Crystal record: CdSr2IrO5 (Immm)

CdSr2IrO5 was derived from BaSr2RhO5 (Immm; itself a constructed crystal) by replacing Ba by Cd, then replacing Rh by Ir.

Method
r2SCAN: meta-GGA DFT (VASP), gave the structure
PBEsol: plane-wave DFT (VASP), relaxed for itself
SevenNet-0: machine-learned potential, relaxed for itself
vdW-DF2: plane-wave DFT (VASP), relaxed for itself

Computing times, on virtual CPUs of a shared Intel Xeon server
Method | k-points | One run
r2SCAN (VASP) | 9×9×9 | 3.5 min on 4 CPUs
PBEsol (VASP) | 9×9×9 | 3.9 min on 2 CPUs
vdW-DF2 (VASP) | 9×9×9 | 2.5 min on 4 CPUs
LAK (VASP) | 9×9×9 | 4.8 min on 4 CPUs
SevenNet-0 | n/a | under 1 s on 1 CPU
One run is the wall time to compute the 9-atom cell from scratch, at fixed geometry with those k-points, plus any analysis of its bands, orbitals and charges, which differs between methods.

A machine-learned potential finds that this structure, once disturbed, distorts and gains at least 116 meV per atom. vdW-DF2 is the second nonlocal van der Waals functional, made for molecules. The density of states is a broadened average over interpolated bands, and can be 20% or more from the value at the Fermi level itself.

Structure
data_CdSr2IrO5
_symmetry_space_group_name_H-M 'Immm'
_symmetry_Int_Tables_number 71
_cell_length_a 3.758
_cell_length_b 6.011
_cell_length_c 11.59
_cell_angle_alpha 90
_cell_angle_beta 90
_cell_angle_gamma 90
loop_
_atom_site_label
_atom_site_fract_x
_atom_site_fract_y
_atom_site_fract_z
O1 0 0.5 0
O2 0 0.2454 0.378
Sr1 0 0.5 0.2167
Ir1 0 0 0.5
Cd1 0 0 0

Stability
At 0 K, SevenNet-0 finds it unstable, with imaginary vibration at the zone centre (down to 113i cm⁻¹).

Properties
Property | Method and value
Formation energy (eV/atom) | r2SCAN gives −1.779, PBEsol gives −1.659, vdW-DF2 gives −1.921
Volume per atom (Å³) | r2SCAN gives 14.54, PBEsol gives 14.38, SevenNet-0 gives 14.98, vdW-DF2 gives 15.98
Density of states at E_F (states/eV per atom) | r2SCAN gives 0.25, PBEsol gives 0.35, vdW-DF2 gives 0.46

It has no band gap in r2SCAN, and the states at the Fermi level are mainly Ir d and O p.